Relaxed structures: Fm-3m Co2FeAl(110) on Cmcm Sr2Ta2O7(010)

1 cell of Co2FeAl(110) on 1 of Sr2Ta2O7(010), with [1-10] along [100]; the film is strained by +0.8% and −0.9% in the plane and +0.1% along its normal. The learned potential PET-MAD placed the film on the substrate, for up to three pairs of terminations. DFT then relaxed up to 6 Å on each side of the interface, with the rest of the substrate held and the rest of the film rigid, and the same atoms of each slab alone.

The interface (6 Al, 12 Co, 6 Fe, 28 O, 8 Sr and 8 Ta atoms), relaxed in r2SCAN+rVV10:
68
Lattice="3.9549 0 0 0 5.6893 0 0 0 50.4" pbc="T T F"
O 1.979 2.858 6.857
O 1.978 5.657 6.869
Sr 0 4.257 7.362
Ta 1.979 1.418 7.975
O 0 1.422 8.339
O 1.977 0.03 9.706
O 1.975 2.824 9.697
Sr 0.005 1.424 10.942
Ta 1.982 4.268 10.93
O 0 4.267 11.138
O 1.977 0 12.42
O 1.977 2.845 12.42
O 0 1.422 13.701
Ta 1.977 1.422 13.916
Sr 0 4.267 13.875
O 1.977 2.893 15.125
O 1.977 5.641 15.125
O 0 4.267 16.484
Ta 1.977 4.267 16.77
O 1.977 2.907 18.042
O 1.977 5.627 18.042
Sr 0 1.422 18.208
Sr 1.977 4.267 20.224
O 0 0.062 20.39
O 0 2.783 20.39
Ta 0 1.422 21.661
O 1.977 1.422 21.948
O 0 0.048 23.307
O 0 2.796 23.307
Ta 0 4.267 24.515
Sr 1.977 1.422 24.557
O 1.977 4.267 24.731
O 0 0 26.012
O 0 2.845 26.012
O 1.978 1.421 27.318
Ta 0 1.42 27.475
Sr 1.978 4.255 27.456
O 0.001 2.878 28.738
O 0.001 5.673 28.76
O 1.979 4.28 30.074
Ta 0.001 4.265 30.351
Sr 1.979 1.349 31.076
O 0.002 2.846 31.58
O 0.002 5.63 31.599
Al 0.003 2.794 33.538
Fe 0.004 0.082 33.757
Co 1.98 1.461 34.029
Co 1.98 4.265 33.986
Co 0.004 4.26 35.72
Co 0.003 1.421 35.798
Al 1.981 0.009 35.898
Fe 1.981 2.845 35.871
Fe 0.004 0.002 37.806
Co 1.981 1.431 37.841
Al 0.004 2.854 37.8
Co 1.981 4.268 37.834
Al 1.981 0.004 39.81
Co 0.004 1.426 39.81
Fe 1.981 2.849 39.81
Co 0.004 4.271 39.81
Fe 0.004 0.004 41.806
Co 1.981 1.426 41.806
Al 0.004 2.849 41.806
Co 1.981 4.271 41.806
Al 1.981 0.004 43.802
Co 0.004 1.426 43.802
Fe 1.981 2.849 43.802
Co 0.004 4.271 43.802

The slab of Cmcm Sr2Ta2O7(010) alone (28 O, 8 Sr and 8 Ta atoms), relaxed in r2SCAN+rVV10:
44
Lattice="3.9549 0 0 0 5.6893 0 0 0 38.4" pbc="T T F"
O 1.979 2.858 6.797
O 1.978 5.657 6.809
Sr 0 4.257 7.303
Ta 1.979 1.418 7.916
O 0 1.422 8.279
O 1.977 0.03 9.646
O 1.975 2.824 9.638
Sr 0.005 1.424 10.883
Ta 1.982 4.268 10.87
O 0 4.267 11.079
O 1.977 0 12.36
O 1.977 2.845 12.36
O 0 1.422 13.642
Sr 0 4.267 13.815
Ta 1.977 1.422 13.857
O 1.977 2.893 15.065
O 1.977 5.641 15.065
O 0 4.267 16.425
Ta 1.977 4.267 16.711
O 1.977 2.907 17.983
O 1.977 5.627 17.983
Sr 0 1.422 18.149
Sr 1.977 4.267 20.165
O 0 0.062 20.331
O 0 2.783 20.331
Ta 0 1.422 21.602
O 1.977 1.422 21.888
O 0 0.048 23.248
O 0 2.796 23.248
Sr 1.977 1.422 24.498
Ta 0 4.267 24.456
O 1.977 4.267 24.672
O 0 0 25.953
O 0 2.845 25.953
O 1.978 1.439 27.25
Ta 0.001 1.433 27.446
Sr 1.979 4.276 27.425
O 0.001 5.596 28.59
O 0.001 2.809 28.748
O 1.978 4.299 30.025
Ta 0.001 4.406 30.383
Sr 1.978 1.675 31.08
O 0.001 0.223 31.406
O 0.001 3.043 31.602

The strained slab of Fm-3m Co2FeAl(110) alone (6 Al, 12 Co and 6 Fe atoms), relaxed in r2SCAN+rVV10:
24
Lattice="3.9549 0 0 0 5.6893 0 0 0 23.04" pbc="T T F"
Co 1.963 1.367 6.545
Al 3.941 2.796 6.485
Co 1.963 4.226 6.545
Fe 3.941 5.641 6.62
Co 3.941 1.377 8.526
Fe 1.963 2.796 8.511
Co 3.941 4.215 8.526
Al 1.963 5.641 8.551
Co 1.963 1.378 10.525
Al 3.941 2.796 10.531
Co 1.963 4.214 10.525
Fe 3.941 5.641 10.529
Co 3.941 1.374 12.518
Fe 1.963 2.796 12.518
Co 3.941 4.218 12.518
Al 1.963 5.641 12.518
Co 1.963 1.374 14.514
Al 3.941 2.796 14.514
Co 1.963 4.218 14.514
Fe 3.941 5.641 14.514
Co 3.941 1.374 16.511
Fe 1.963 2.796 16.511
Co 3.941 4.218 16.511
Al 1.963 5.641 16.511
